Relaxed structures: P4/mmm FePt(001) on Fm-3m MgO(100)

5 cells of FePt(001) on 4 of MgO(100), with [2-10] along [011]; the film is strained by −2.9% and −2.9% in the plane and +3.2% along its normal. The learned potential PET-MAD placed the film on the substrate, for up to three pairs of terminations. DFT then relaxed up to 6 Å on each side of the interface, with the rest of the substrate held and the rest of the film rigid, and the same atoms of each slab alone.

The interface (20 Fe, 36 Mg, 36 O and 20 Pt atoms), relaxed in r2SCAN+rVV10:
112
Lattice="5.9181 0 0 0 5.9181 0 0 0 46.08" pbc="T T F"
Mg 2.956 0 6.549
Mg 5.915 0 6.549
O 1.477 1.479 6.533
O 4.436 1.479 6.533
Mg 2.956 2.959 6.549
Mg 5.915 2.959 6.549
O 1.477 4.438 6.533
O 4.436 4.438 6.533
Mg 1.477 1.479 8.637
Mg 4.436 1.479 8.637
Mg 1.477 4.438 8.637
Mg 4.436 4.438 8.637
O 2.956 -0.001 8.656
O 5.915 -0.001 8.656
O 2.956 2.958 8.656
O 5.915 2.958 8.656
Mg 2.957 0 10.732
Mg 5.916 0 10.732
O 1.478 1.479 10.749
O 4.437 1.479 10.749
Mg 2.957 2.959 10.732
Mg 5.916 2.959 10.732
O 1.478 4.438 10.749
O 4.437 4.438 10.749
O 0 0 12.832
O 2.959 0 12.832
Mg 1.48 1.48 12.832
Mg 4.439 1.48 12.832
O 0 2.959 12.832
O 2.959 2.959 12.832
Mg 1.48 4.439 12.832
Mg 4.439 4.439 12.832
Mg 0 0 14.924
Mg 2.959 0 14.924
O 1.48 1.48 14.924
O 4.439 1.48 14.924
Mg 0 2.959 14.924
Mg 2.959 2.959 14.924
O 1.48 4.439 14.924
O 4.439 4.439 14.924
O 0 0 17.017
O 2.959 0 17.017
Mg 1.48 1.48 17.017
Mg 4.439 1.48 17.017
O 0 2.959 17.017
O 2.959 2.959 17.017
Mg 1.48 4.439 17.017
Mg 4.439 4.439 17.017
Mg 0.001 0.001 19.122
Mg 2.959 0.001 19.122
O 1.48 1.48 19.119
O 4.439 1.48 19.122
Mg 0.001 2.958 19.122
Mg 2.958 2.958 19.122
O 1.48 4.438 19.122
O 4.439 4.438 19.125
O 0.007 0.005 21.23
O 2.954 0.007 21.23
Mg 1.479 1.479 21.223
Mg 4.439 1.479 21.23
O 0.006 2.952 21.23
O 2.953 2.953 21.23
Mg 1.48 4.439 21.23
Mg 4.439 4.439 21.228
O 4.437 1.478 23.331
Mg 2.957 2.977 23.349
Mg 5.9 2.956 23.349
O 1.482 4.44 23.332
O 4.441 4.438 23.302
Mg 2.978 0.003 23.35
O 1.477 1.48 23.403
Mg 0.003 5.899 23.351
Pt 1.398 1.465 25.993
Pt 4.931 0.283 26.131
Pt 3.777 2.644 26.146
Pt 0.209 3.844 26.145
Pt 2.572 4.998 26.129
Fe 3.12 0.876 27.949
Fe 0.814 5.659 27.948
Fe 5.591 2.038 27.95
Fe 1.975 3.19 27.951
Fe 4.346 4.431 27.96
Pt 4.941 0.281 29.88
Pt 1.394 1.463 29.912
Pt 3.764 2.645 29.876
Pt 0.211 3.834 29.876
Pt 2.575 5.011 29.881
Fe 3.169 0.871 31.792
Fe 5.536 2.055 31.792
Fe 1.985 3.239 31.792
Fe 4.353 4.422 31.792
Fe 0.802 5.606 31.792
Pt 4.944 0.28 33.707
Pt 1.394 1.463 33.707
Pt 3.761 2.647 33.707
Pt 0.21 3.83 33.707
Pt 2.577 5.014 33.707
Fe 3.169 0.871 35.621
Fe 5.536 2.055 35.621
Fe 1.985 3.239 35.621
Fe 4.353 4.422 35.621
Fe 0.802 5.606 35.621
Pt 4.944 0.28 37.536
Pt 1.394 1.463 37.536
Pt 3.761 2.647 37.536
Pt 0.21 3.83 37.536
Pt 2.577 5.014 37.536
Fe 3.169 0.871 39.451
Fe 5.536 2.055 39.451
Fe 1.985 3.239 39.451
Fe 4.353 4.422 39.451
Fe 0.802 5.606 39.451

The strained slab of P4/mmm FePt(001) alone (20 Fe and 20 Pt atoms), relaxed in r2SCAN+rVV10:
40
Lattice="5.9181 0 0 0 5.9181 0 0 0 26.88" pbc="T T F"
Pt 4.944 0.279 6.802
Pt 1.393 1.463 6.802
Pt 3.761 2.646 6.802
Pt 0.21 3.83 6.802
Pt 2.577 5.013 6.802
Fe 3.169 0.871 8.638
Fe 5.536 2.054 8.638
Fe 1.985 3.238 8.638
Fe 4.353 4.422 8.638
Fe 0.802 5.605 8.638
Pt 4.945 0.279 10.571
Pt 1.394 1.463 10.571
Pt 3.761 2.646 10.571
Pt 0.21 3.83 10.571
Pt 2.577 5.013 10.571
Fe 3.169 0.871 12.483
Fe 5.536 2.054 12.483
Fe 1.986 3.238 12.483
Fe 4.353 4.422 12.483
Fe 0.802 5.605 12.483
Pt 4.945 0.279 14.397
Pt 1.394 1.463 14.397
Pt 3.761 2.646 14.397
Pt 0.21 3.83 14.397
Pt 2.578 5.013 14.397
Fe 3.169 0.871 16.312
Fe 5.536 2.054 16.312
Fe 1.986 3.238 16.312
Fe 4.353 4.422 16.312
Fe 0.802 5.605 16.312
Pt 4.945 0.279 18.227
Pt 1.394 1.463 18.227
Pt 3.761 2.646 18.227
Pt 0.21 3.83 18.227
Pt 2.578 5.013 18.227
Fe 3.169 0.871 20.142
Fe 5.536 2.054 20.142
Fe 1.986 3.238 20.142
Fe 4.353 4.422 20.142
Fe 0.802 5.605 20.142

The interface (20 Fe, 36 Mg, 36 O and 20 Pt atoms), relaxed in r2SCAN+rVV10:
112
Lattice="5.9181 0 0 0 5.9181 0 0 0 46.08" pbc="T T F"
O 1.477 1.479 6.646
O 4.436 1.479 6.646
O 1.477 4.438 6.646
O 4.436 4.438 6.646
Mg 2.956 0 6.662
Mg 5.915 0 6.662
Mg 2.956 2.959 6.662
Mg 5.915 2.959 6.662
O 2.956 -0.001 8.769
O 5.915 -0.001 8.769
Mg 1.477 1.479 8.75
Mg 4.436 1.479 8.75
O 2.956 2.958 8.769
O 5.915 2.958 8.769
Mg 1.477 4.438 8.75
Mg 4.436 4.438 8.75
Mg 2.957 0 10.845
Mg 5.916 0 10.845
Mg 2.957 2.959 10.845
Mg 5.916 2.959 10.845
O 1.478 1.479 10.862
O 4.437 1.479 10.862
O 1.478 4.438 10.862
O 4.437 4.438 10.862
O 0 0 12.945
O 2.959 0 12.945
Mg 1.48 1.48 12.945
Mg 4.439 1.48 12.945
O 0 2.959 12.945
O 2.959 2.959 12.945
Mg 1.48 4.439 12.945
Mg 4.439 4.439 12.945
Mg 0 0 15.037
Mg 2.959 0 15.037
O 1.48 1.48 15.037
O 4.439 1.48 15.037
Mg 0 2.959 15.037
Mg 2.959 2.959 15.037
O 1.48 4.439 15.037
O 4.439 4.439 15.037
O 0 0 17.13
O 2.959 0 17.13
Mg 1.48 1.48 17.13
Mg 4.439 1.48 17.13
O 0 2.959 17.13
O 2.959 2.959 17.13
Mg 1.48 4.439 17.13
Mg 4.439 4.439 17.13
Mg 0.003 0.002 19.231
Mg 2.956 0.002 19.231
O 1.479 1.478 19.223
O 4.439 1.478 19.231
Mg 0.002 2.956 19.23
Mg 2.956 2.956 19.231
O 1.479 4.438 19.23
O 4.438 4.438 19.238
O 0.016 0.011 21.338
O 2.945 0.014 21.335
Mg 1.481 1.478 21.319
Mg 4.442 1.48 21.338
O 0.013 2.942 21.332
O 2.943 2.945 21.331
Mg 1.475 4.435 21.338
Mg 4.437 4.437 21.322
Mg 3.005 0.002 23.442
O 4.454 1.488 23.419
Mg 2.961 3.005 23.447
O 1.459 4.421 23.423
O 4.419 4.438 23.353
Mg 5.878 2.957 23.455
Mg 5.915 5.868 23.465
O 1.512 1.477 23.619
Fe 1.651 1.427 25.698
Fe 0.666 4.064 26.034
Fe 4.213 2.683 26.062
Fe 2.961 5.058 26.146
Fe 5.244 0.398 26.174
Pt 3.515 0.964 27.944
Pt 0.009 2.146 27.911
Pt 2.353 3.298 27.897
Pt 4.734 4.496 27.932
Pt 1.176 5.706 27.945
Fe 5.303 0.373 29.846
Fe 2.951 5.077 29.847
Fe 1.754 1.551 29.872
Fe 4.142 2.731 29.853
Fe 0.591 3.926 29.853
Pt 3.539 0.956 31.763
Pt 5.907 2.14 31.763
Pt 2.356 3.323 31.763
Pt 4.723 4.507 31.763
Pt 1.172 5.691 31.763
Fe 5.315 0.364 33.678
Fe 1.764 1.548 33.678
Fe 4.131 2.731 33.678
Fe 0.58 3.915 33.678
Fe 2.948 5.099 33.678
Pt 3.539 0.956 35.593
Pt 5.907 2.14 35.593
Pt 2.356 3.323 35.593
Pt 4.723 4.507 35.593
Pt 1.172 5.691 35.593
Fe 5.315 0.364 37.508
Fe 1.764 1.548 37.508
Fe 4.131 2.731 37.508
Fe 0.58 3.915 37.508
Fe 2.948 5.099 37.508
Pt 3.539 0.956 39.422
Pt 5.907 2.14 39.422
Pt 2.356 3.323 39.422
Pt 4.723 4.507 39.422
Pt 1.172 5.691 39.422

The strained slab of P4/mmm FePt(001) alone (20 Fe and 20 Pt atoms), relaxed in r2SCAN+rVV10:
40
Lattice="5.9181 0 0 0 5.9181 0 0 0 26.88" pbc="T T F"
Fe 5.091 0.328 6.749
Fe 1.541 1.512 6.749
Fe 3.908 2.695 6.749
Fe 0.357 3.879 6.749
Fe 2.724 5.063 6.749
Pt 3.316 0.92 8.639
Pt 5.683 2.104 8.639
Pt 2.132 3.287 8.639
Pt 4.5 4.471 8.639
Pt 0.949 5.655 8.639
Fe 5.091 0.329 10.57
Fe 1.541 1.512 10.57
Fe 3.908 2.696 10.57
Fe 0.357 3.879 10.57
Fe 2.724 5.063 10.57
Pt 3.316 0.92 12.483
Pt 5.683 2.104 12.483
Pt 2.132 3.288 12.483
Pt 4.5 4.471 12.483
Pt 0.949 5.655 12.483
Fe 5.091 0.329 14.397
Fe 1.54 1.512 14.397
Fe 3.908 2.696 14.397
Fe 0.357 3.88 14.397
Fe 2.724 5.063 14.397
Pt 3.316 0.92 16.312
Pt 5.683 2.104 16.312
Pt 2.132 3.288 16.312
Pt 4.5 4.471 16.312
Pt 0.949 5.655 16.312
Fe 5.091 0.329 18.227
Fe 1.54 1.512 18.227
Fe 3.908 2.696 18.227
Fe 0.357 3.88 18.227
Fe 2.724 5.063 18.227
Pt 3.316 0.92 20.142
Pt 5.683 2.104 20.142
Pt 2.132 3.288 20.142
Pt 4.5 4.471 20.142
Pt 0.949 5.655 20.142
